Relaxed structures: amorphous SiO2/HfO2 with an oxide layer of 50% Li and 50% Mo

Each slab has the added oxide between SiO2 below and HfO2 above. Learned potentials melted, quenched and relaxed it. DFT then relaxed only its middle, for up to 12 steps.

A slab (Hf24Li4Mo4O110Si24), relaxed in r2SCAN:
166
Lattice="10.5 0 0 0 10.5 0 0 0 29" pbc="T T F"
O 0.84 8.941 5.162
O 9.098 7.178 5.404
O 3.725 9.862 5.425
O 5.346 7.885 5.481
O 6.382 10.398 5.616
O 1.665 0.791 5.729
O 8.989 4.465 5.666
O 8.192 1.866 5.822
O 2.261 3.598 5.893
O 4.191 5.452 5.857
O 6.791 5.821 5.882
Si 9.937 8.491 5.941
Si 2.143 9.735 5.866
Si 5.168 9.394 6.049
O 8.937 9.77 6.03
Si 8.383 5.905 6.151
Si 7.77 0.373 6.33
Si 5.375 6.476 6.279
Si 1.586 2.216 6.491
Si 9.028 3.075 6.518
O 0.037 2.566 6.697
Si 2.922 4.879 6.685
O 1.899 6.135 6.924
O 2.336 8.826 7.227
O 10.449 7.977 7.395
Si 1.474 7.513 7.704
O 5.347 9.317 7.677
O 8.534 5.994 7.776
O 7.542 0.557 7.925
O 2.355 1.893 7.877
O 5.153 6.781 7.877
O 8.458 3.424 8.016
O 3.437 4.273 8.116
Si 5.214 8.133 8.792
Si 2.932 2.97 8.931
Si 8.52 4.809 8.886
O 1.752 7.134 9.239
Si 8.035 0.516 9.498
O 9.94 4.892 9.601
O 9.384 10.092 9.62
O 3.981 8.549 9.711
O 1.679 3.561 9.829
O 6.522 7.978 9.757
O 7.32 4.985 9.938
O 3.643 1.933 9.977
O 1.455 0.146 10.059
O 8.48 1.886 10.294
O 6.806 10.429 10.388
Si 0.523 4.338 10.634
Si 0.12 9.88 10.649
Si 1.461 7.176 10.83
Si 2.651 0.944 10.855
O 0.278 8.282 10.948
Si 6.721 8.944 11.076
O 1.11 5.681 11.341
Si 3.881 8.779 11.312
Si 7.234 5.055 11.56
O 3.48 10.307 11.628
O 10.213 3.358 11.692
O 2.738 7.698 11.716
Si 8.755 2.549 11.756
O 2.012 1.893 12.001
O 5.677 5.38 11.975
O 5.357 8.644 11.954
O 7.975 8.778 12.026
O 10.457 0.006 12.109
O 7.552 3.562 12.094
O 8.23 6.081 12.244
O 3.087 4.078 12.696
O 8.717 1.538 13.03
Mo 4.451 5.02 13.332
Hf 8.833 7.583 13.398
Si 9.859 0.492 13.529
Mo 1.888 2.662 13.684
O 0.143 6.894 13.758
O 3.866 6.451 14.105
O 0.614 1.385 14.165
O 9.473 9.61 14.33
O 1.279 4.138 14.549
O 3.226 2.14 14.557
O 5.1 4.081 14.611
O 7.869 7.063 15.014
O 5.705 0.17 15.404
Hf 0.793 6.071 15.357
O 9.155 1.2 15.818
O 7.558 3.618 15.865
Li 4.393 6.757 15.966
Li 4.162 2.956 16.128
O 9.763 5.208 16.092
O 3.489 8.792 16.082
O 0.722 8.141 16.175
Li 9.903 3.142 16.307
Hf 7.759 5.525 16.31
Hf 7.331 1.738 16.463
Hf 9.543 9.796 16.461
O 2.531 6.493 16.634
Mo 4.485 10.335 16.605
O 3.011 0.861 16.722
Si 2.192 8.109 16.909
O 5.852 6.01 17.003
O 5.394 1.858 17.207
O 2.632 3.706 17.251
O 7.676 10.24 17.268
O 0.534 0.017 17.498
O 0.117 2.604 18.124
O 5.107 9.693 18.108
Hf 1.872 1.651 18.249
O 0.675 5.748 18.247
O 7.712 2.382 18.343
O 8.043 5.82 18.344
O 9.233 8.556 18.291
Mo 2.345 5.017 18.434
O 2.221 8.683 18.411
O 3.871 5.869 18.902
Hf 5.988 5.983 18.961
O 3.651 1.943 19.145
Hf 5.539 2.252 19.205
Hf 7.559 9.551 19.164
Hf 0.338 9.422 19.3
Hf 9.275 2.323 19.56
Hf 9.642 6.03 19.605
O 9.198 0.249 19.682
Li 3.597 9.325 19.738
O 1.89 4.082 19.818
O 6.085 4.141 19.777
O 6.576 7.758 19.759
O 1.354 0.618 19.881
O 6.414 0.593 19.902
O 9.629 4.194 20.11
O 0.424 7.576 20.056
O 2.69 2.381 21.516
O 7.939 2.392 21.508
O 2.692 5.886 21.515
O 7.942 5.878 21.508
O 2.688 9.383 21.516
O 7.936 9.38 21.507
O 0.164 2.385 21.702
O 5.412 2.385 21.703
O 0.167 5.886 21.707
O 5.415 5.883 21.701
O 0.162 9.385 21.702
O 5.411 9.385 21.703
Hf 1.282 0.634 21.998
Hf 6.528 0.635 21.991
Hf 1.284 4.134 21.998
Hf 6.535 4.134 21.993
Hf 1.284 7.635 22
Hf 6.531 7.634 21.99
Hf 3.95 2.382 23.098
Hf 9.197 2.384 23.092
Hf 3.952 5.882 23.096
Hf 9.197 5.882 23.094
Hf 3.946 9.383 23.099
Hf 9.195 9.383 23.091
O 2.655 0.633 23.47
O 5.098 0.634 23.523
O 7.905 0.635 23.456
O 10.345 0.634 23.52
O 2.661 4.136 23.468
O 5.102 4.133 23.521
O 7.908 4.136 23.469
O 10.349 4.132 23.522
O 2.658 7.636 23.472
O 5.101 7.633 23.519
O 7.906 7.631 23.46
O 10.347 7.635 23.523

A slab (Hf24Li4Mo4O110Si24), relaxed in r2SCAN:
166
Lattice="10.5 0 0 0 10.5 0 0 0 29" pbc="T T F"
O 9.739 0.756 5.135
O 1.187 9.284 5.264
O 8.251 6.157 5.546
O 9.006 8.667 5.463
O 8.738 3.546 5.561
Si 10.173 9.781 5.721
O 2.245 6.961 5.921
O 3.973 8.956 5.864
O 6.047 0.08 5.98
Si 9.345 2.083 6.045
O 5.645 2.652 6.071
O 3.972 4.904 6.071
O 6.487 8.022 6.133
Si 2.411 8.58 6.136
Si 8.047 7.609 6.26
Si 8.325 4.835 6.483
Si 5.438 9.182 6.539
O 3.032 2.526 6.589
O 0.265 2.458 6.711
Si 4.377 3.445 6.703
Si 6.451 1.424 6.783
Si 2.793 5.747 6.85
O 8.058 1.578 6.906
Si 1.647 2.975 7.344
O 1.712 4.614 7.322
O 6.914 4.845 7.33
O 10.213 9.863 7.342
O 9.506 5.06 7.596
O 2.159 9.079 7.672
O 8.411 7.379 7.869
O 3.34 6.514 8.162
O 5.422 9.258 8.182
O 5.941 1.275 8.316
O 4.755 3.789 8.263
O 0.404 7.352 8.265
Si 0.667 8.96 8.286
Si 9.608 6.411 8.494
Si 6.05 4.673 8.711
O 1.731 2.239 8.773
Si 5.219 0.104 9.138
O 5.601 6.094 9.307
O 3.79 0.796 9.495
Si 4.027 6.274 9.557
O 0.443 9.385 9.809
O 6.768 3.925 9.931
O 3.242 4.956 10.029
O 9.358 6.078 10.034
Si 2.528 1.635 10.097
O 5.961 10.303 10.537
O 3.85 7.41 10.676
O 0.677 4.487 10.978
O 1.913 0.482 11.082
O 2.704 2.86 11.205
Si 2.264 4.449 11.182
O 9.745 1.62 11.335
Si 1.057 9.637 11.272
Si 9.769 5.242 11.382
Si 7.118 3.645 11.478
O 8.658 4.074 11.636
O 6.677 2.099 11.723
O 1.747 8.23 11.828
Si 6.465 0.507 11.889
Si 2.992 7.209 12.028
O 2.587 5.642 12.319
O 7.874 10.374 12.356
O 10.491 9.764 12.466
O 6.276 4.495 12.607
O 9.901 6.187 12.637
Mo 9.379 0.901 12.809
Li 0.097 7.845 13
O 5.425 0.11 13.069
O 3.878 7.748 13.267
O 0.745 1.534 13.661
O 8.739 2.195 13.777
Si 6.262 4.63 14.226
O 3.571 1.343 14.278
Li 9.276 5.998 14.317
Si 4.777 0.258 14.51
O 5.164 5.839 14.623
Mo 1.948 1.979 14.818
O 9.257 10.224 14.808
O 7.649 5.125 14.909
O 5.727 3.341 15.01
O 2.029 3.687 14.983
O 0.001 7.785 14.959
Mo 4.246 7.38 15.075
O 4.121 9.399 15.171
Li 8.322 3.127 15.35
O 7.749 7.954 15.534
O 2.836 6.727 15.736
O 5.702 0.669 15.763
Mo 9.321 8.78 15.755
Li 3.261 4.717 16.035
O 1.597 1.194 16.363
O 5.334 7.718 16.505
O 7.832 1.99 16.676
Hf 7.301 6.258 16.829
Hf 5.721 2.554 16.92
O 9.197 6.446 17.199
Hf 5.017 9.773 17.333
O 9.74 9.403 17.446
O 4.095 3.808 17.461
O 6.827 4.386 17.52
O 4.196 1.089 17.71
O 3.042 9.297 17.81
O 6.994 9.881 17.943
O 10.495 4.224 18.045
Hf 2.24 0.786 18.295
Hf 8.323 1.058 18.276
O 0.092 1.031 18.632
O 6.747 6.927 18.573
O 6.438 2.062 18.818
Hf 10.191 6.067 18.923
O 3.487 6.375 18.872
O 1.079 7.624 19.127
O 2.256 2.519 19.237
Hf 3.449 4.41 19.242
O 5.054 9.069 19.432
Hf 10.377 9.26 19.433
Hf 0.237 3.056 19.531
Hf 7.118 3.852 19.476
Hf 3.116 8.166 19.468
Hf 7.143 8.564 19.511
O 8.748 2.526 19.595
O 9.046 7.722 19.606
O 5.274 4.629 20.032
O 1.467 4.901 20.006
O 8.753 5.053 20.001
O 1.8 10.039 19.953
O 8.583 10.178 19.993
O 3.448 3.641 21.622
O 6.936 3.638 21.625
O 10.424 3.64 21.62
O 3.458 8.892 21.615
O 6.948 8.89 21.62
O 10.438 8.891 21.618
O 3.444 0.92 21.809
O 6.942 0.92 21.817
O 10.439 0.918 21.811
O 3.446 6.167 21.819
O 6.942 6.169 21.824
O 10.441 6.166 21.818
Hf 1.691 5.06 22.102
Hf 5.194 5.054 22.111
Hf 8.688 5.054 22.108
Hf 1.692 10.309 22.095
Hf 5.194 10.305 22.099
Hf 8.69 10.305 22.101
Hf 3.44 2.39 23.203
Hf 6.938 2.392 23.21
Hf 10.435 2.392 23.203
Hf 3.449 7.645 23.203
Hf 6.947 7.645 23.21
Hf 10.444 7.643 23.204
O 5.186 1.245 23.626
O 8.691 1.245 23.628
O 1.689 1.25 23.621
O 1.683 3.69 23.57
O 5.188 3.688 23.588
O 8.682 3.688 23.586
O 1.695 6.504 23.627
O 5.194 6.5 23.635
O 8.697 6.498 23.632
O 1.699 8.943 23.567
O 5.199 8.942 23.578
O 8.695 8.941 23.581

A slab (Hf24Li4Mo4O110Si24), relaxed in r2SCAN:
166
Lattice="10.5 0 0 0 10.5 0 0 0 29" pbc="T T F"
O 8.508 2.124 5.232
O 8 7.351 5.243
O 0.157 7.94 5.2
O 2.84 7.321 5.282
O 0.565 1.267 5.387
O 5.411 6.386 5.447
O 2.162 9.77 5.396
O 5.884 2.443 5.472
O 3.276 1.653 5.603
O 7.429 4.682 5.6
O 9.048 9.944 5.598
Si 1.643 8.293 5.779
Si 9.2 8.319 5.849
Si 9.534 1 5.865
Si 7.337 3.072 5.906
Si 6.974 6.236 5.919
Si 1.981 0.748 6.012
Si 3.934 6.487 6.141
Si 4.66 1.943 6.421
O 3.195 5.057 6.367
O 4.979 0.571 7.237
O 1.437 8.235 7.376
O 9.583 1.3 7.468
O 7.467 2.858 7.514
O 4.41 3.12 7.511
O 7.012 6.582 7.52
O 9.196 7.953 7.452
O 4.149 7.168 7.583
O 1.915 0.639 7.657
Si 3.121 4.091 7.654
O 1.792 3.168 7.786
O 7.395 0.229 8.084
Si 8.22 1.629 8.272
Si 5.835 0.018 8.49
Si 8.152 7.243 8.48
Si 1.863 1.843 8.749
O 5.415 8.983 8.768
O 3.157 4.941 9.014
Si 4.331 7.834 9.022
Si 1.434 8.31 8.957
O 8.689 6.004 9.4
O 0.92 6.876 9.533
O 7.757 8.383 9.533
O 2.953 8.55 9.485
O 3.208 1.943 9.667
O 8.514 2.168 9.734
O 0.492 9.41 9.691
O 0.666 1.792 9.817
O 5.747 0.756 9.948
O 4.649 6.663 10.154
Si 3.656 5.388 10.476
Si 8.66 5.75 11.007
Si 1 6.592 11.131
Si 7.77 8.549 11.137
Si 3.523 2.49 11.164
Si 8.371 2.695 11.241
O 4.231 3.993 11.157
Si 0.223 9.376 11.306
Si 0.704 1.78 11.444
O 8.01 4.295 11.358
O 2.385 5.814 11.399
Si 6.021 0.651 11.616
O 10.197 5.725 11.565
O 9.139 9.286 11.607
O 6.585 9.531 11.596
O 7.821 6.989 11.693
O 0.782 0.242 11.95
O 4.489 1.426 11.931
O 7.179 1.832 11.874
O 2.062 2.56 11.912
O 0.956 8.039 11.892
O 9.829 2.476 11.957
Li 5.447 4.51 13.125
O 4.644 6.184 13.205
O 5.897 0.369 13.411
O 4.606 3.112 14
Li 7.129 9.692 14.229
Mo 4.707 1.421 14.319
O 3.143 0.629 14.478
O 6.26 8.086 14.542
Mo 4.778 7.206 14.597
O 3.399 8.385 14.678
O 6.552 4.859 14.839
O 0.734 10.07 15.011
O 8.552 10.416 15.213
O 8.764 3.346 15.415
Hf 2.569 9.679 15.921
O 5.327 1.303 15.971
O 1.368 2.67 16.033
Hf 0.169 4.17 16.003
O 4.651 6.33 16.143
Mo 7.5 4.379 16.173
O 1.17 5.842 16.24
Mo 9.88 9.968 16.2
O 8.888 5.565 16.528
O 9.195 8.4 16.845
O 1.118 8.997 17.164
O 3.13 0.489 17.367
O 10.084 0.755 17.449
O 6.731 3.2 17.471
O 3.445 8.357 17.553
O 6.733 5.671 17.654
O 10.322 3.47 17.825
Hf 1.481 7.093 17.782
O 6.539 8.175 17.828
O 3.397 2.921 17.941
Hf 5.085 1.578 18.041
Hf 1.507 2.01 17.976
Hf 4.908 6.919 18.136
Hf 8.332 7.066 18.125
Li 8.455 1.769 18.197
O 6.941 0.658 18.34
O 2.966 5.894 18.44
O 10.382 6.328 18.663
Hf 6.772 4.302 19.345
Hf 2.978 9.636 19.251
O 4.747 0.189 19.411
O 1.551 0.53 19.392
Hf 3.429 4.248 19.414
Hf 6.564 9.503 19.357
Hf 10.012 4.511 19.497
O 5.111 5.461 19.575
O 8.279 5.609 19.643
Li 0.121 9.67 19.643
O 1.488 3.395 19.719
O 8.341 8.411 19.701
O 5.151 2.921 19.755
O 8.489 3.068 19.78
O 1.633 8.183 19.755
O 4.905 8.2 19.81
O 3.24 4.187 21.473
O 6.737 4.193 21.47
O 10.239 4.188 21.468
O 3.241 9.435 21.472
O 6.738 9.442 21.468
O 10.235 9.438 21.469
O 3.238 1.658 21.664
O 6.737 1.665 21.663
O 10.239 1.661 21.664
O 3.238 6.908 21.666
O 6.738 6.915 21.669
O 10.238 6.91 21.659
Hf 1.489 2.775 21.954
Hf 4.987 2.778 21.954
Hf 8.489 2.779 21.951
Hf 1.489 8.024 21.951
Hf 4.987 8.027 21.956
Hf 8.489 8.029 21.952
Hf 3.237 0.188 23.056
Hf 6.737 0.192 23.052
Hf 10.236 0.19 23.054
Hf 3.237 5.438 23.057
Hf 6.737 5.442 23.057
Hf 10.237 5.441 23.051
O 1.488 4.145 23.425
O 4.989 4.146 23.429
O 8.488 4.147 23.425
O 1.486 9.394 23.423
O 4.989 9.396 23.429
O 8.488 9.397 23.427
O 1.488 1.336 23.483
O 4.987 1.338 23.48
O 8.487 1.339 23.477
O 1.485 6.587 23.48
O 4.986 6.588 23.484
O 8.491 6.589 23.479

A slab (Hf24Li4Mo4O110Si24), relaxed in r2SCAN:
166
Lattice="10.5 0 0 0 10.5 0 0 0 30" pbc="T T F"
O 2.934 7.616 5.457
O 2.021 5.082 5.61
O 2.283 10.496 5.825
O 10.009 3.853 5.976
O 4.697 5.555 6.015
Si 3.159 6.142 6.14
O 1.854 2.555 6.23
O 7.084 4.106 6.231
Si 2.674 8.983 6.339
Si 1.091 3.98 6.409
O 6.705 0.15 6.589
Si 2.622 1.268 6.809
O 4.266 1.364 6.796
Si 8.585 3.684 6.822
O 9.384 10.019 6.785
Si 6.032 5.204 6.905
O 4.204 9.258 6.916
Si 5.177 0.056 7.195
O 8.49 2.088 7.166
O 6.965 6.523 7.158
O 1.292 8.655 7.17
Si 8.154 0.487 7.316
O 9.471 7.399 7.388
Si 10.236 8.835 7.581
O 2.877 6.383 7.728
O 1.141 4.42 7.975
O 8.774 4.814 8.002
Si 8.352 6.4 8.021
O 2.164 1.002 8.368
O 5.543 4.683 8.378
Si 2.068 5.465 8.791
O 5.476 10.496 8.758
O 8.065 0.122 8.895
O 10.206 9.215 9.162
O 7.979 6.789 9.523
O 3.21 4.667 9.641
O 1.186 6.407 9.743
Si 4.823 4.782 9.835
Si 2.314 1.089 9.972
Si 9.031 9.975 10.019
Si 5.238 0.389 10.281
O 3.871 1.273 10.429
O 8.088 3.469 10.422
O 1.466 2.379 10.467
O 1.905 10.124 10.583
O 5.346 3.546 10.746
O 5.067 6.098 10.78
O 6.45 1.259 10.867
Si 8.312 7.252 11.013
O 8.348 8.865 10.991
O 9.552 0.591 11.051
Si 6.823 2.836 11.058
O 5.101 9.517 11.124
Si 0.757 6.391 11.3
O 9.673 6.54 11.509
O 1.038 4.843 11.804
Si 1.328 3.2 11.899
Li 9.03 3.879 11.935
O 1.38 7.79 11.932
Si 1.759 9.387 12.025
O 7.245 6.732 12.083
Si 5.681 6.399 12.265
Li 4.292 2.752 12.356
O 10.436 2.516 12.538
Si 10.002 0.904 12.581
O 7.01 3.014 12.692
Si 4.71 9.252 12.671
O 2.568 2.853 12.779
O 3.121 9.512 12.89
O 0.797 10.409 12.876
O 4.986 7.686 12.962
O 5.56 5.135 13.282
O 5.445 10.348 13.578
O 9.002 0.631 13.779
Li 2.357 1.398 13.911
O 4.816 2.246 14.22
Mo 6.517 3.838 14.33
O 8.004 4.505 14.714
Si 5.67 0.855 14.857
O 6.982 1.922 15.12
O 2.181 2.27 15.542
O 6.659 10.04 15.669
Hf 8.589 0.776 15.765
O 5.512 4.214 15.824
Hf 4.018 2.823 16.111
O 4.693 0.8 16.204
O 9.896 2.066 16.265
O 9.87 9.613 16.329
O 10.364 4.657 16.945
Hf 1.084 2.753 17.067
O 2.674 4.167 17.136
O 1.511 0.619 17.319
Mo 5.911 9.685 17.395
O 4.535 8.486 17.508
O 1.608 8.271 17.573
Mo 0.576 9.685 17.611
O 7.8 0.722 17.736
O 7.187 8.676 17.915
O 4.644 2.715 18.05
O 7.815 4.335 17.991
Mo 9.544 4.642 18.471
O 5.244 0.124 18.794
O 2.103 2.444 19.039
Hf 6.129 3.851 18.964
O 9.729 2.761 19.121
Hf 3.067 4.481 19.11
Hf 3.22 8.084 19.092
O 10.101 10.036 19.142
O 4.888 5.577 19.175
O 0.842 4.459 19.314
O 9.539 6.212 19.302
O 2.253 6.383 19.251
Hf 8.416 1.146 19.556
Hf 3.8 1.319 19.635
O 2.428 9.843 19.566
Li 7.946 8.662 19.681
O 6.893 2.302 20.018
O 4.443 3.185 20.354
O 6.278 8.331 20.429
O 6.824 4.656 20.702
Hf 0.826 2.878 20.796
Hf 0.815 6.054 20.809
O 0.595 8.018 20.791
Hf 5.756 6.499 20.946
O 7.845 10.272 20.885
O 3.667 7.674 21.047
Hf 0.79 9.95 21.001
O 2.342 4.507 21.11
O 2.18 1.202 21.168
O 10.035 1.209 21.236
O 4.76 0.781 21.33
O 10.048 4.446 21.443
Hf 5.876 3.078 21.948
Hf 6.075 9.788 21.948
O 4.948 5.1 22.242
O 7.498 6.401 22.384
O 6.984 1.61 22.692
O 5.488 7.791 22.698
O 1.96 9.6 22.696
O 1.596 2.956 22.822
O 1.814 6.215 22.836
O 9.971 9.575 22.82
Hf 3.172 0.963 22.958
Hf 8.778 0.821 23.11
O 4.22 2.782 23.111
Hf 3.115 4.576 23.136
Hf 8.811 4.643 23.076
O 9.857 6.434 23.074
Hf 3.403 8 23.145
O 9.466 2.739 23.315
O 4.399 9.924 23.383
Hf 8.473 7.943 23.481
O 7.471 9.737 23.479
O 6.902 4.156 23.855
Hf 6.028 6.02 23.934
O 4.033 6.167 24.196
Hf 0.779 9.673 24.409
Hf 0.603 2.788 24.515
Hf 0.717 6.326 24.535
O 1.991 1.005 24.621
O 9.987 0.823 24.803
O 1.984 4.431 24.844
O 2.072 8.052 24.775
O 10.007 4.614 24.856
O 7.304 7.147 24.886
O 10.045 8.084 24.96

A slab (Hf24Li4Mo4O110Si24), relaxed in r2SCAN:
166
Lattice="10.5 0 0 0 10.5 0 0 0 29" pbc="T T F"
O 0.076 7.246 5.136
O 2.615 6.814 5.312
O 3.907 4.44 5.717
O 7.717 6.801 5.665
O 5.443 2.107 5.803
O 1.752 9.341 5.778
O 6.523 4.466 5.854
Si 1.427 7.761 5.888
O 3.986 0.092 5.962
O 5.176 6.732 5.954
Si 3.738 6.014 6.145
Si 9.23 7.217 6.065
O 6.92 10.473 6.148
Si 5.208 3.607 6.28
O 9.103 8.836 6.251
Si 6.545 5.991 6.421
Si 5.449 0.635 6.482
Si 2.524 10.424 6.71
O 1.488 1.186 6.936
Si 8.323 10.082 6.919
O 9.348 0.839 7.121
O 10.342 3.313 7.15
O 9.539 5.99 7.109
O 1.266 7.563 7.504
Si 0.108 1.765 7.63
O 3.376 6.123 7.73
O 5.057 3.62 7.896
Si 10.142 4.735 7.93
O 5.37 0.556 8.101
O 6.45 5.825 8.072
O 2.964 9.984 8.229
O 7.96 9.428 8.345
O 1.083 5.178 8.541
Si 2.001 6.512 8.501
Si 5.653 4.68 8.959
Si 4.172 0.146 9.107
O 0.229 1.743 9.232
O 9.143 4.518 9.202
O 6.678 3.575 9.597
O 10.488 9.217 9.577
Si 8.836 9.098 9.661
O 3.817 1.522 9.889
O 1.853 7.278 9.921
O 4.785 5.456 10.037
O 8.538 7.64 10.321
O 4.603 9.67 10.373
Si 1.082 8.546 10.635
O 8.202 10.158 10.673
Si 0.496 2.102 10.781
Si 9.173 4.522 10.81
O 1.98 2.647 11.021
Si 6.69 3.19 11.148
Si 3.606 2.321 11.291
O 10.125 3.349 11.316
O 2.245 9.443 11.309
O 9.966 5.768 11.426
O 5.133 3.023 11.55
Si 4.203 5.848 11.522
O 7.602 1.934 11.601
O 7.72 4.455 11.598
O 3.98 7.442 11.579
O 10.246 0.943 11.656
Si 9.318 7.208 11.696
Si 3.81 9.035 11.687
Si 8.635 0.704 11.769
O 3.059 4.87 11.901
O 0.102 8.158 11.898
Li 1.471 4.253 12.366
O 5.524 5.682 12.527
O 3.429 1.591 12.704
O 8.269 7.078 12.915
O 4.245 9.416 13.222
O 8.361 10.484 13.202
Mo 6.945 5.914 13.603
O 1.777 3.243 13.963
O 7.413 4.423 14.298
Mo 3.445 2.434 14.465
O 4.591 3.687 14.732
O 4.657 1 14.789
Si 4.233 9.914 14.832
Mo 8.749 0.503 14.92
O 10.256 1.406 14.907
O 0.071 6.567 14.9
O 6.398 6.83 14.923
O 7.501 1.543 15.435
Li 6.4 3.118 15.383
O 2.756 9.825 15.491
Hf 0.708 3.074 15.739
O 5.347 9.291 15.873
O 8.971 9.595 15.928
O 2.603 2.076 16.006
O 9.481 3.868 16.222
O 1.843 4.8 16.224
O 2.44 7.484 16.239
Mo 1.015 6.465 16.307
Li 7.426 7.025 16.46
O 0.241 8.004 17.426
Hf 2.124 9.353 17.36
O 0.914 2.817 17.739
O 7.592 5.724 17.747
O 0.519 0.066 17.788
O 7.507 8.312 17.774
Hf 5.851 9.63 17.809
O 7.571 0.303 17.879
O 3.934 5.513 17.922
O 0.284 5.576 17.937
O 3.858 10.295 17.977
Hf 8.926 4.256 18.107
Hf 9.22 9.459 18.119
O 4.205 2.886 18.295
O 7.167 3.163 18.299
Hf 2.56 4.052 18.312
Li 5.605 4.34 18.338
O 2.294 7.954 18.978
O 5.447 8.106 19.078
Hf 7.4 6.874 19.344
Hf 3.802 1.315 19.422
Hf 0.58 1.551 19.359
Hf 7.621 1.615 19.4
O 9.378 2.731 19.437
Hf 3.966 6.755 19.395
Hf 0.455 6.92 19.415
O 9.273 8.061 19.585
O 5.742 0.535 19.733
O 9.272 0.238 19.811
O 2.218 2.713 19.828
O 2.13 0.198 19.898
O 2.181 5.481 19.862
O 9.143 5.53 19.858
O 5.766 5.628 19.905
O 0.467 1.447 21.525
O 3.957 1.447 21.524
O 7.463 1.442 21.522
O 0.47 6.694 21.506
O 3.953 6.695 21.507
O 7.463 6.689 21.504
O 0.465 4.165 21.717
O 3.965 4.166 21.718
O 7.465 4.16 21.708
O 0.468 9.419 21.707
O 3.963 9.419 21.708
O 7.465 9.415 21.701
Hf 2.215 0.038 22.005
Hf 5.715 0.032 22
Hf 9.216 0.032 22
Hf 2.215 5.282 21.996
Hf 5.716 5.276 21.991
Hf 9.215 5.276 21.991
Hf 0.465 2.695 23.112
Hf 3.965 2.696 23.111
Hf 7.465 2.693 23.108
Hf 0.467 7.942 23.092
Hf 3.963 7.944 23.093
Hf 7.465 7.941 23.087
O 2.214 1.4 23.487
O 5.715 1.397 23.477
O 9.215 1.395 23.48
O 2.215 3.844 23.53
O 5.718 3.842 23.53
O 9.211 3.84 23.529
O 2.213 6.65 23.471
O 5.713 6.648 23.458
O 9.216 6.645 23.459
O 2.215 9.092 23.524
O 5.717 9.088 23.519
O 9.214 9.085 23.517
